Relaxed surfaces of Al10Ge2O19 (Cmc21)

Miller indices refer to the conventional cell with roughly a = 5.9 Å, b = 30.9 Å, c = 7.8 Å. A slab's termination, or an adsorbate's site, needn't be the most stable one. Unless it was free, the lattice is the bulk crystal's, which may come from another functional.

A (021) slab with NH3 added as an adsorbate (40 Al, 8 Ge, 3 H, 1 N and 76 O atoms), relaxed in r2SCAN with the first 36 atoms held:
128
Lattice="5.866 0 0 -2.933 17.1101 0 0 0 27.7446" pbc="T T F"
O 1.442 8.101 5.959
O 4.42 8.091 5.964
O -0.007 10.678 5.964
Al 4.276 2.901 6.227
Ge -0.004 8.97 6.378
O 2.958 3.863 6.517
O 1.466 1.133 6.604
O 4.327 1.209 6.573
O -0.091 3.533 6.736
Al 2.928 7.892 6.799
O -0.009 13.57 7.146
O 0.002 15.998 7.249
O 2.888 15.954 7.168
Al 0.012 0.606 7.25
Al -0.003 11.776 7.317
O 2.931 13.58 7.408
Al 2.836 0.66 7.499
Al -1.434 14.835 7.459
Al 1.41 14.823 7.464
O 2.918 6.346 7.953
Al 2.917 4.572 8.067
O -0.001 9.089 8.167
O 2.933 8.814 8.316
O -1.48 11.328 8.282
O 1.478 11.33 8.279
Ge 0.024 3.348 8.453
Ge 2.933 12.266 8.597
O 0 1.617 8.933
O 1.435 4.185 9.036
O 4.431 4.185 9.036
O 2.933 1.445 9.053
O -1.461 14.879 9.246
O 1.461 14.879 9.246
Al -1.45 9.616 9.281
Al 1.45 9.616 9.281
Ge 2.933 7.055 9.613
O 1.473 7.895 10.159
O 4.395 7.892 10.156
O 2.932 10.287 10.241
Al 0.001 14.539 10.228
Al 2.932 14.679 10.187
O 2.932 12.873 10.304
O -0.001 10.079 10.406
O 2.931 5.594 10.615
O 0 12.905 10.627
Al -0.001 1.489 10.754
Al 2.934 1.527 10.757
Al 1.454 4.405 10.948
Al 4.416 4.404 10.934
O 0.004 5.622 10.879
O 0.005 3.216 10.999
Al 0.001 7.389 10.999
O 2.934 3.249 11.33
O 1.451 0.813 11.38
O 4.414 0.816 11.386
Al -0.003 11.469 11.541
Al 2.93 11.465 11.543
O -0.001 15.693 11.519
O 2.928 15.672 11.575
O -1.49 11.4 12.499
O 1.483 11.394 12.5
Al -1.427 16.399 12.467
Al 1.422 16.399 12.471
O 1.45 4.747 12.834
O 4.423 4.749 12.827
O 0.001 7.388 12.763
Ge 0.002 5.722 13.248
O 2.933 0.109 13.487
O 0.003 0.101 13.57
Al 2.939 4.26 13.626
O -1.472 14.977 13.673
O 1.457 14.987 13.695
Al 2.928 14.329 14.331
Al -1.433 11.512 14.406
Al 1.422 11.508 14.403
O 2.927 12.635 14.41
O -0.005 12.718 14.415
O -0.012 10.241 14.489
O 2.94 10.163 14.493
Al -0.012 14.459 14.527
O 2.956 2.803 14.773
Al 2.95 0.986 14.924
O 0.002 5.616 15
O 2.937 5.247 15.155
O 1.499 7.815 15.23
O 4.368 7.813 15.235
Ge -2.912 16.998 15.271
Al 0 8.779 15.366
Ge 2.934 8.802 15.538
O 1.43 0.803 15.895
O 4.46 0.769 15.911
O 2.941 15.337 15.925
O -0.067 15.254 16.058
Al 1.45 6.144 16.151
Al 4.422 6.145 16.154
O 1.474 11.489 16.317
Ge 2.943 3.665 16.404
O -1.488 11.536 16.358
O 1.44 4.394 16.979
O 4.437 4.404 16.984
O 2.935 6.684 17.124
O -0.001 9.278 17.114
O 0.005 6.597 17.201
Al 0.014 11.078 17.176
O 2.927 9.337 17.255
Al 2.898 11.184 17.257
O 2.951 2.25 17.529
Al 1.481 1.021 17.735
Al 4.431 0.994 17.749
Al 2.92 15.22 17.778
Al 0.06 15.308 17.758
Al 0.006 3.981 17.887
O -2.874 16.989 18.007
O 0.007 2.239 18.098
O 0 17.092 18.228
Al 0.001 7.987 18.373
O -1.439 14.498 18.411
O 1.48 14.672 18.428
Al 2.934 7.895 18.452
O -0.017 11.831 18.719
O 3.012 11.965 18.768
Al -1.39 12.775 18.826
O 1.445 7.766 19.26
O 4.423 7.768 19.26
N 0.009 5.051 19.526
H -0.788 5.713 19.536
H 0.8 5.722 19.531
H 0.015 4.574 20.422

A (021) slab with NH3 added as an adsorbate (40 Al, 8 Ge, 3 H, 1 N and 76 O atoms), relaxed in r2SCAN with the first 36 atoms held:
128
Lattice="5.866 0 0 -2.933 17.1101 0 0 0 27.7446" pbc="T T F"
O 1.442 8.101 5.959
O 4.42 8.091 5.964
O -0.007 10.678 5.964
Al 4.276 2.901 6.227
Ge -0.004 8.97 6.378
O 2.958 3.863 6.517
O 1.466 1.133 6.604
O 4.327 1.209 6.573
O -0.091 3.533 6.736
Al 2.928 7.892 6.799
O -0.009 13.57 7.146
O 0.002 15.998 7.249
O 2.888 15.954 7.168
Al 0.012 0.606 7.25
Al -0.003 11.776 7.317
O 2.931 13.58 7.408
Al 2.836 0.66 7.499
Al -1.434 14.835 7.459
Al 1.41 14.823 7.464
O 2.918 6.346 7.953
Al 2.917 4.572 8.067
O -0.001 9.089 8.167
O 2.933 8.814 8.316
O -1.48 11.328 8.282
O 1.478 11.33 8.279
Ge 0.024 3.348 8.453
Ge 2.933 12.266 8.597
O 0 1.617 8.933
O 1.435 4.185 9.036
O 4.431 4.185 9.036
O 2.933 1.445 9.053
O -1.461 14.879 9.246
O 1.461 14.879 9.246
Al -1.45 9.616 9.281
Al 1.45 9.616 9.281
Ge 2.933 7.055 9.613
O 1.469 7.893 10.169
O 4.399 7.89 10.165
O 2.932 10.287 10.233
Al 0.001 14.552 10.228
Al 2.932 14.687 10.185
O 2.932 12.877 10.301
O -0.001 10.081 10.399
O 2.931 5.602 10.629
O 0 12.917 10.619
Al 0 1.494 10.755
Al 2.935 1.53 10.754
O 0.004 5.62 10.928
O 0.005 3.22 11.012
Al 1.462 4.398 10.966
Al 4.407 4.396 10.951
Al 0.001 7.388 11.025
O 2.933 3.25 11.298
O 1.453 0.822 11.382
O 4.416 0.825 11.388
Al -0.003 11.475 11.515
Al 2.93 11.471 11.521
O 0.001 15.71 11.513
O 2.929 15.684 11.566
O -1.488 11.389 12.469
O 1.482 11.384 12.469
Al -1.425 16.411 12.466
Al 1.425 16.411 12.47
O -0.004 7.386 12.804
O 1.462 4.744 12.878
O 4.408 4.745 12.871
Ge 0 5.707 13.284
O 2.938 0.12 13.491
O 0.008 0.087 13.572
O -1.467 14.967 13.645
Al 2.938 4.305 13.737
O 1.456 14.976 13.669
Al 1.421 11.511 14.347
Al 2.93 14.324 14.3
O 2.94 10.15 14.432
O -0.013 10.226 14.446
Al -1.43 11.514 14.351
O 2.93 12.625 14.358
O -0.005 12.702 14.357
Al -0.011 14.443 14.495
O 2.956 2.83 14.848
Al 2.96 1.002 14.931
O -0.001 5.628 15.047
O 2.933 5.305 15.23
O 1.508 7.774 15.236
O 4.356 7.778 15.261
Al 0.001 8.731 15.263
Ge -2.902 16.972 15.274
Ge 2.927 8.787 15.461
O 1.452 0.748 15.896
O 4.461 0.72 15.911
O 2.945 15.295 15.899
O -0.072 15.169 16.048
Al 1.449 6.091 16.217
Al 4.418 6.095 16.219
O 1.476 11.511 16.26
O -1.487 11.551 16.307
Ge 2.94 3.626 16.531
O 1.412 4.362 17.018
O 4.461 4.377 17.01
O 0.017 9.275 17.017
Al 0.017 11.07 17.093
O 2.917 6.698 17.24
O 2.914 9.363 17.171
Al 2.896 11.206 17.193
O 0.014 6.62 17.281
O 2.962 2.177 17.573
Al 1.487 0.948 17.742
Al 0.077 15.24 17.742
Al 4.455 0.928 17.757
Al 2.934 15.141 17.751
O 0.028 2.123 18.022
O -2.859 16.889 18.003
Al -0.008 3.892 18.055
O 0.02 17.009 18.216
Al -0.065 8.056 18.295
Al 3.013 8.022 18.381
O -1.423 14.412 18.394
O 1.495 14.556 18.381
O -0.009 11.725 18.684
O 3.036 11.879 18.753
Al -1.366 12.7 18.808
O 1.458 8.139 19.265
O 4.43 8.102 19.292
N -0.103 4.537 19.706
H -0.458 5.445 19.959
H 1.418 8.559 20.128
H 0.11 4.017 20.541

A (021) slab (40 Al, 8 Ge and 76 O atoms), relaxed in r2SCAN with the first 36 atoms held:
124
Lattice="5.866 0 0 -2.933 17.1101 0 0 0 27.7446" pbc="T T F"
O 1.442 8.101 5.959
O 4.42 8.091 5.964
O -0.007 10.678 5.964
Al 4.276 2.901 6.227
Ge -0.004 8.97 6.378
O 2.958 3.863 6.517
O 1.466 1.133 6.604
O 4.327 1.209 6.573
O -0.091 3.533 6.736
Al 2.928 7.892 6.799
O -0.009 13.57 7.146
O 0.002 15.998 7.249
O 2.888 15.954 7.168
Al 0.012 0.606 7.25
Al -0.003 11.776 7.317
O 2.931 13.58 7.408
Al 2.836 0.66 7.499
Al -1.434 14.835 7.459
Al 1.41 14.823 7.464
O 2.918 6.346 7.953
Al 2.917 4.572 8.067
O -0.001 9.089 8.167
O 2.933 8.814 8.316
O -1.48 11.328 8.282
O 1.478 11.33 8.279
Ge 0.024 3.348 8.453
Ge 2.933 12.266 8.597
O 0 1.617 8.933
O 1.435 4.185 9.036
O 4.431 4.185 9.036
O 2.933 1.445 9.053
O -1.461 14.879 9.246
O 1.461 14.879 9.246
Al -1.45 9.616 9.281
Al 1.45 9.616 9.281
Ge 2.933 7.055 9.613
O 1.473 7.894 10.164
O 4.395 7.891 10.162
O 2.932 10.288 10.236
Al 0.001 14.535 10.223
Al 2.932 14.677 10.183
O 2.932 12.874 10.302
O -0.001 10.077 10.402
O 2.931 5.595 10.621
O -0.001 12.901 10.613
Al -0.001 1.491 10.753
Al 2.934 1.535 10.757
Al 4.422 4.414 10.937
O 0.004 5.623 10.865
O 0.005 3.217 11.007
Al 1.448 4.415 10.951
Al 0.001 7.383 11.006
O 1.453 0.815 11.376
O 4.413 0.818 11.383
O 2.934 3.259 11.352
Al -0.004 11.469 11.531
Al 2.929 11.465 11.535
O 0 15.687 11.515
O 2.929 15.672 11.57
O -1.49 11.401 12.484
O 1.481 11.396 12.484
Al -1.426 16.396 12.457
Al 1.423 16.396 12.461
O 4.433 4.76 12.844
O 0.002 7.378 12.776
O 1.44 4.758 12.851
Ge 0.002 5.729 13.303
O 2.934 0.102 13.475
O 0.004 0.104 13.559
Al 2.94 4.262 13.615
O -1.475 14.982 13.674
O 1.462 14.991 13.696
Al 2.929 14.312 14.321
O -0.012 10.228 14.447
Al -1.432 11.5 14.387
Al 1.417 11.497 14.383
O 2.926 12.622 14.389
O -0.007 12.714 14.385
O 2.936 10.142 14.45
Al -0.011 14.45 14.516
O 2.958 2.786 14.749
Al 2.954 0.964 14.916
O 0.002 5.604 15.06
O 2.937 5.221 15.18
O 1.495 7.796 15.236
O 4.371 7.796 15.24
Al -0.001 8.781 15.347
Ge -2.908 16.966 15.253
Ge 2.933 8.803 15.526
O 4.469 0.749 15.898
O 1.428 0.783 15.881
O 2.946 15.316 15.924
O -0.061 15.247 16.049
Al 1.457 6.183 16.218
Al 4.415 6.184 16.221
O -1.482 11.523 16.32
O 1.46 11.487 16.286
Ge 2.944 3.647 16.368
O 1.484 4.402 17.017
O 4.394 4.411 17.022
O -0.002 9.25 17.077
O 2.934 6.716 17.162
O 2.924 9.368 17.208
Al 0.009 11.046 17.16
Al 2.894 11.199 17.22
O 0.004 6.53 17.306
O 2.953 2.221 17.483
Al 0.005 3.872 17.638
Al 4.424 0.944 17.734
Al 1.499 0.975 17.718
Al 2.931 15.193 17.78
Al 0.066 15.273 17.751
O -2.868 16.972 18.002
O 0.008 2.215 18.057
O 0.006 17.066 18.217
Al 0 8.008 18.44
O -1.427 14.487 18.414
O 1.487 14.663 18.428
Al 2.932 7.988 18.486
O -0.014 11.822 18.691
O 3 12.001 18.719
Al -1.383 12.759 18.834
O 1.457 7.983 19.278
O 4.408 7.987 19.276

A (021) slab (40 Al, 8 Ge and 76 O atoms), relaxed in r2SCAN with the first 48 atoms held:
124
Lattice="5.866 0 0 -2.933 17.1101 0 0 0 27.7446" pbc="T T F"
O 0 5.597 11.35
Al 2.933 0.891 11.363
O 2.933 2.747 11.485
Al 0 8.397 11.897
Al 0 14.321 11.926
O 2.933 10.021 11.99
Al -1.426 11.394 12.045
Al 1.426 11.394 12.045
O 2.933 12.53 12.041
O 0 10.08 12.075
O 0 12.58 12.072
Al 2.933 14.24 12.087
Al 2.933 4.212 12.576
O 0 0.009 12.73
O -1.461 14.864 12.748
O 1.461 14.864 12.748
O 2.933 0.044 12.828
Ge 0 5.581 13.122
O 1.488 4.678 13.473
O 4.378 4.678 13.473
O 0 7.402 13.468
O -1.485 11.314 13.935
O 1.485 11.314 13.935
Al -1.426 16.356 13.872
Al 1.426 16.356 13.872
Al 2.933 11.461 14.85
O 0 15.679 14.846
O 2.933 15.683 14.787
O 1.448 0.819 14.921
O 4.418 0.819 14.921
Al 0 11.472 14.854
O 2.933 3.219 15.072
O 0 5.643 15.249
O 0 3.221 15.325
Al 0 7.42 15.295
Al 1.483 4.341 15.387
Al 4.383 4.341 15.387
Al 0 1.472 15.579
Al 2.933 1.468 15.59
O 2.933 5.613 15.691
O 0 12.854 15.832
O 0 10.022 15.962
O 2.933 12.85 16.041
O 2.933 10.225 16.113
O 1.445 7.871 16.199
O 4.421 7.871 16.199
Al 0 14.535 16.167
Al 2.933 14.713 16.197
O 1.458 7.79 7.053
O 4.4 7.799 7.052
Al -1.308 12.703 7.691
Al 2.929 7.918 7.846
O 0.015 11.712 7.83
O 3.024 12.053 7.8
Al -0.004 7.909 7.895
O -1.396 14.459 8.023
O 1.474 14.659 7.963
O -0.009 17.031 8.171
O 0.003 2.3 8.256
O -2.882 16.974 8.34
Al 1.474 0.999 8.572
Al 4.422 0.967 8.56
Al 0.002 4.057 8.61
Al 2.939 15.162 8.57
O 2.947 2.198 8.748
Al 0.076 15.261 8.69
O 0.001 6.261 8.976
O 2.918 9.31 9.137
O 2.934 6.711 9.228
O -0.007 9.049 9.225
Al 2.881 11.141 9.229
Al -0.002 10.773 9.296
O 1.49 4.357 9.365
O 4.383 4.361 9.37
Ge 2.937 3.58 9.879
Al 1.467 6.146 10.151
Al 4.401 6.148 10.152
O 1.437 11.328 10.184
O -1.476 11.356 10.156
O 4.458 0.734 10.409
O 1.41 0.764 10.422
O -0.027 15.175 10.405
O 2.952 15.262 10.451
Ge 2.931 8.745 10.812
Ge 2.943 16.936 11.026
O 2.933 5.223 11.151
O 1.516 7.707 11.206
O 4.348 7.709 11.205
Ge 2.933 7.088 16.716
Al -1.43 9.592 17.067
Al 1.429 9.592 17.068
O -1.458 14.929 17.105
O 1.454 14.915 17.098
O 2.966 1.23 17.311
O 1.47 4.142 17.309
O 4.417 4.136 17.294
O -0.018 1.553 17.456
Ge 2.932 12.159 17.716
Ge 0.034 3.305 17.888
O 2.933 8.786 18.013
O -1.471 11.257 18.062
O 1.467 11.26 18.063
O 0 9.037 18.172
Al 2.934 4.562 18.279
O 2.927 6.336 18.37
Al 2.84 0.561 18.897
O 2.931 13.506 18.881
Al -1.44 14.779 18.887
Al 1.413 14.765 18.878
Al -0.003 11.725 19.033
Al 0.009 0.542 19.127
O -0.01 13.501 19.169
O 0.002 15.911 19.175
O 2.886 15.882 19.22
Al 2.932 7.851 19.533
O -0.097 3.499 19.601
O 1.466 1.072 19.769
O 4.328 1.154 19.811
O 2.968 3.843 19.823
Ge 0 8.921 19.965
Al 4.271 2.855 20.108
O 4.421 8.048 20.371
O 1.448 8.058 20.375
O -0.004 10.626 20.382

A (140) slab (100 Al, 20 Ge and 190 O atoms), relaxed in r2SCAN with the first 112 atoms held:
310
Lattice="7.7544 0 0 0 38.4845 0 0 0 25.2014" pbc="T T F"
Al 4.941 8.854 10.635
Al 3.882 4.148 10.715
O 6.993 23.415 10.735
O 6.681 33.034 10.733
O 0.876 1.904 10.847
O 6.942 4.197 10.753
O 0.325 6.619 10.789
Al 3.65 13.843 10.772
Al 5.085 18.646 10.766
O 1.882 18.656 10.774
O 0.876 21.154 10.838
Al 3.775 23.505 10.804
O 0.325 25.884 10.76
O 1.773 28.319 10.806
O 1.986 37.909 10.782
Al 5.093 37.895 10.771
O 1.547 9.166 10.875
O 7.062 13.972 10.871
O 0.094 16.472 10.905
O 0.783 30.921 10.93
O 0.783 11.652 10.965
O 0.094 35.676 10.954
O 6.776 19.199 11.192
O 6.591 0.035 11.252
O 2.014 14.486 11.267
O 5.891 10.121 11.61
O 2.714 24.572 11.625
O 2.899 5.408 11.685
O 4.66 12.955 11.912
O 3.971 27.416 11.922
O 4.66 32.171 11.947
O 4.753 3.453 12.039
O 3.971 8.135 11.972
O 3.184 10.635 12.005
O 5.424 15.441 12.001
O 4.753 22.703 12.029
Al 7.652 1.102 12.073
O 3.115 1.192 12.142
Al 1.207 5.961 12.11
O 5.76 5.951 12.103
Al 7.527 10.764 12.105
O 4.203 17.988 12.087
O 3.065 20.41 12.123
Al 1.216 25.197 12.105
O 5.863 25.183 12.094
O 2.804 30.058 12.144
O 5.65 34.773 12.07
O 4.203 37.208 12.117
Al 1.063 15.753 12.242
Al 0.005 20.459 12.161
Ge 4.147 6.43 12.471
Al 2.337 8.961 12.547
Ge 4.757 11.283 12.504
Al 6.432 23.374 12.502
Al 6.432 4.082 12.566
Al 6.214 13.877 12.629
Al 2.337 28.184 12.573
Al 2.554 37.979 12.635
Al 2.554 18.687 12.699
Ge 0.88 30.778 12.698
Al 6.214 33.1 12.654
Ge 0.27 35.631 12.73
Al 3.882 21.602 13.04
Al 4.941 26.308 12.96
O 6.993 2.385 13.06
Al 3.775 2.475 13.129
O 0.325 4.853 13.085
O 1.773 7.288 13.131
O 6.681 12.004 13.058
O 1.986 16.878 13.107
Al 5.093 16.864 13.096
O 6.942 21.651 13.078
O 0.325 24.073 13.114
Al 3.65 31.297 13.097
O 1.882 36.11 13.099
Al 5.085 36.1 13.091
O 0.876 0.123 13.163
O 0.876 19.358 13.172
O 1.547 26.62 13.2
O 7.062 31.426 13.196
O 0.094 33.926 13.23
O 0.783 9.89 13.255
O 0.094 14.645 13.279
O 0.783 29.106 13.29
O 6.776 36.653 13.517
O 6.591 17.489 13.577
O 2.014 31.94 13.592
O 2.714 3.542 13.95
O 5.891 27.575 13.934
O 2.899 22.862 14.01
O 3.971 6.385 14.247
O 4.66 30.409 14.237
O 4.66 11.14 14.271
O 3.971 25.589 14.296
O 3.184 28.089 14.33
O 5.424 32.895 14.326
O 4.753 1.672 14.354
Al 1.216 4.166 14.43
O 5.863 4.152 14.419
O 5.65 13.742 14.395
O 4.203 16.177 14.441
Al 7.652 18.556 14.397
O 4.753 20.907 14.363
Al 1.207 23.415 14.435
O 5.76 23.405 14.427
Al 7.527 28.218 14.429
O 4.203 35.442 14.412
O 3.065 37.864 14.448
O 2.804 9.027 14.468
O 3.115 18.646 14.467
Al 0.005 37.913 14.486
Al 1.063 33.207 14.567
O 0.801 30.304 6.414
O 2.912 9.126 6.834
O 5.837 13.808 7.055
O 2.45 33.967 7.16
O 4.783 16.469 7.254
O 3.648 30.767 7.305
O 4.809 35.837 7.337
O 3.929 2.198 7.382
O 4.9 6.949 7.386
O 4.011 11.619 7.413
O 2.959 14.099 7.425
O 3.914 21.477 7.377
O 4.938 26.358 7.36
O 2.713 4.76 7.486
O 5.888 9.398 7.527
O 6.005 19.115 7.472
O 2.462 24.622 7.535
Al 1.954 31.074 7.491
O 6.095 38.391 7.522
Al 1.454 9.541 7.579
Al 0.207 29.202 7.59
Ge 4.272 9.929 7.652
Ge 4.503 14.813 7.682
O 6.185 28.893 7.751
Al 7.233 14.234 7.888
Al 0.84 24.486 7.982
Al 2.524 2.964 8.065
Al 6.316 7.694 8.058
Al 2.645 12.48 8.075
Al 6.069 17.35 8.112
Al 7.627 19.81 8.124
Al 6.356 26.993 8.101
Al 6.167 36.571 8.12
O 1.491 1.237 8.152
Al 1.167 5.401 8.237
Al 3.821 5.959 8.212
Al 4.985 20.447 8.229
Al 2.462 21.93 8.178
Al 3.866 25.364 8.237
O 0.401 27.497 8.209
Al 4.869 30.001 8.216
Ge 1.075 34.193 8.214
Al 3.694 34.851 8.151
Ge 7.666 0.548 8.26
Al 4.961 1.198 8.262
O 0.348 8.495 8.311
O 7.3 6.097 8.413
O 1.525 20.39 8.393
O 0.849 22.819 8.358
O 7.132 25.221 8.446
O 1.653 10.963 8.491
O 0.78 32.455 8.479
O 7.219 34.879 8.458
O 0.864 3.721 8.572
O 0.775 13.365 8.603
O 6.978 15.745 8.583
O 0.186 37.319 8.635
O 0.068 18.152 8.698
O 6.589 21.096 8.83
O 1.279 29.97 8.797
O 6.588 1.869 8.903
O 2.275 6.703 8.962
O 2.166 35.348 9.184
O 2.926 26.552 9.323
O 5.837 31.196 9.253
O 4.667 33.937 9.441
O 3.876 9.768 9.526
O 4.714 5.25 9.62
O 4.662 14.682 9.565
O 4.698 24.477 9.598
O 3.984 29.167 9.603
O 4.165 0.469 9.671
O 4.206 19.757 9.712
Al 7.669 22.173 9.733
Al 1.21 27.069 9.739
O 3.041 2.909 9.841
Al 7.684 2.968 9.81
Al 1.105 7.781 9.765
O 5.555 17.283 9.828
O 3.09 31.629 9.85
Al 7.501 31.776 9.763
O 5.559 36.45 9.803
O 5.919 7.697 9.863
O 2.842 12.542 9.904
O 3.026 22.162 9.869
O 5.787 26.952 9.878
Al 1.197 36.656 9.937
Ge 4.639 32.31 10.139
Al 6.424 5.887 10.183
Al 6.393 25.113 10.244
Ge 4.15 27.527 10.163
Al 2.377 10.711 10.264
Al 6.168 15.617 10.31
Al 2.335 30.033 10.259
Al 6.212 34.833 10.291
Al 2.571 1.19 10.428
Ge 0.878 13.305 10.383
Ge 0.288 18.114 10.42
Al 2.535 20.421 10.355
Al 6.448 2.387 14.773
Al 6.412 21.641 14.846
Ge 4.165 23.947 14.782
Ge 4.755 28.756 14.818
Al 2.335 7.228 14.91
Al 6.212 12.028 14.943
Al 2.291 26.444 14.891
Al 6.254 31.35 14.938
Ge 0.273 14.534 15.038
Al 2.515 16.949 14.957
Al 2.547 36.174 15.018
Ge 0.762 9.751 15.062
Al 5.074 5.405 15.264
O 1.91 15.109 15.323
O 6.903 19.899 15.332
O 6.72 29.519 15.297
O 2.042 34.364 15.338
Al 3.807 0.609 15.391
O 6.918 0.667 15.361
O 1.682 5.611 15.399
Al 3.624 10.285 15.439
O 6.968 10.432 15.352
O 1.678 24.778 15.373
Al 4.982 34.28 15.436
O 0.288 3.108 15.53
Al 5.087 14.992 15.462
Al 3.791 19.888 15.468
O 0.329 22.304 15.49
O 0.107 12.894 15.598
O 0.821 17.585 15.603
O 0.785 27.379 15.636
O 0.837 36.811 15.581
O 7.753 32.293 15.675
O 0.79 8.124 15.761
O 1.959 10.865 15.948
O 6.803 15.509 15.879
O 6.043 6.714 16.017
O 6.152 35.358 16.24
O 2.71 1.707 16.298
O 5.156 12.091 16.405
O 2.712 20.965 16.371
O 3.945 23.909 16.504
O 4.064 4.742 16.567
O 3.101 26.316 16.618
O 4.652 28.696 16.599
O 4.742 38.34 16.63
O 3.342 7.182 16.744
O 4.657 9.606 16.722
O 5.53 31.098 16.711
O 3.255 16.84 16.756
O 4.726 19.242 16.844
O 5.402 21.671 16.808
O 3.423 35.964 16.788
Al 1.084 2.379 16.94
Ge 3.788 3.029 16.942
O 4.225 33.566 16.89
O 5.368 2.34 17.05
Ge 4.952 7.868 16.987
Al 0.992 12.06 16.986
O 4.278 14.564 16.992
Al 7.743 16.697 16.964
Al 6.339 20.131 17.023
Al 1.108 21.614 16.972
Al 7.698 36.102 16.989
Al 5.044 36.66 16.965
Al 6.401 0.613 17.136
Al 2.29 5.49 17.082
Al 7.571 7.21 17.05
Al 2.479 15.069 17.1
Al 3.75 22.251 17.077
Al 2.192 24.711 17.089
Al 6.522 29.582 17.126
Al 2.439 34.367 17.143
Al 4.718 17.575 17.219
Al 3.356 27.827 17.313
O 2.308 13.169 17.45
Ge 0.626 27.248 17.52
Ge 0.395 32.132 17.549
Al 4.084 12.859 17.611
Al 5.331 32.52 17.622
O 2.218 3.67 17.679
Al 5.831 10.987 17.711
O 6.339 17.439 17.667
O 2.128 22.947 17.73
O 2.01 32.663 17.674
O 6.59 37.301 17.715
O 0.052 1.379 17.819
O 1.061 15.704 17.841
O 0.037 20.584 17.824
O 6.836 27.963 17.776
O 0.134 30.442 17.789
O 1.022 35.112 17.815
O 0.932 6.225 17.864
O 7.525 11.294 17.896
O 0.906 25.592 17.947
O 6.327 8.094 18.041
O 1.96 28.253 18.146
O 6.789 32.935 18.367
O 4.678 11.757 18.787

A (010) slab (20 Al, 4 Ge and 38 O atoms), relaxed in r2SCAN with the first 25 atoms held:
62
Lattice="5.866 0 0 0 7.7544 0 0 0 29.1368" pbc="T T F"
Al 0 3.882 12.328
O 0 6.942 12.39
O 2.933 6.993 12.36
Al 2.933 3.775 12.474
O 1.472 4.753 12.584
O 4.394 4.753 12.584
Al 1.507 6.432 13.405
Al 4.359 6.432 13.405
O 2.933 2.714 13.82
O 0 2.899 13.918
O 1.448 0.325 14.332
O 4.418 0.325 14.332
Al 0 1.207 14.616
Al 2.933 1.216 14.608
O 0 5.76 14.604
O 2.933 5.863 14.59
Ge 0 4.147 15.208
Al 2.933 4.941 16.009
O 0 1.773 16.29
O 1.435 3.971 16.255
O 4.431 3.971 16.255
O 2.933 1.547 16.403
Al 1.483 2.337 17.26
Al 4.383 2.337 17.26
O 2.933 5.891 17.608
O 1.469 7.57 7.137
O 4.397 7.57 7.137
Ge 0 0.144 7.943
Al 2.933 0.126 7.991
O 0 1.804 8.668
O 2.933 1.754 8.722
O 1.48 4.287 8.72
O 4.386 4.287 8.72
Al 0 4.939 9.345
Al 2.933 4.958 9.413
O 0 6.736 9.498
O 2.933 6.747 9.49
Al 1.492 2.536 9.604
Al 4.374 2.536 9.604
O 0 3.457 10.59
O 2.933 3.473 10.633
O 1.449 1.097 10.8
O 4.417 1.097 10.8
Al 2.933 0.138 10.923
Al 0 0.105 10.966
O 2.933 3.211 18.174
O 0 2.985 18.289
O 1.443 0.727 18.446
O 4.423 0.727 18.446
Al 2.933 7.509 18.511
Ge 2.933 4.758 19.119
Ge 0 0.691 19.574
Al 0 3.526 19.974
O 2.933 6.532 19.953
O 1.473 4.516 20.089
O 4.393 4.516 20.089
O 0 6.956 20.503
O 0 1.962 20.727
Al 1.411 5.86 21.4
Al 4.455 5.86 21.4
O 0 5.16 22.148
O 2.933 5.976 22.263
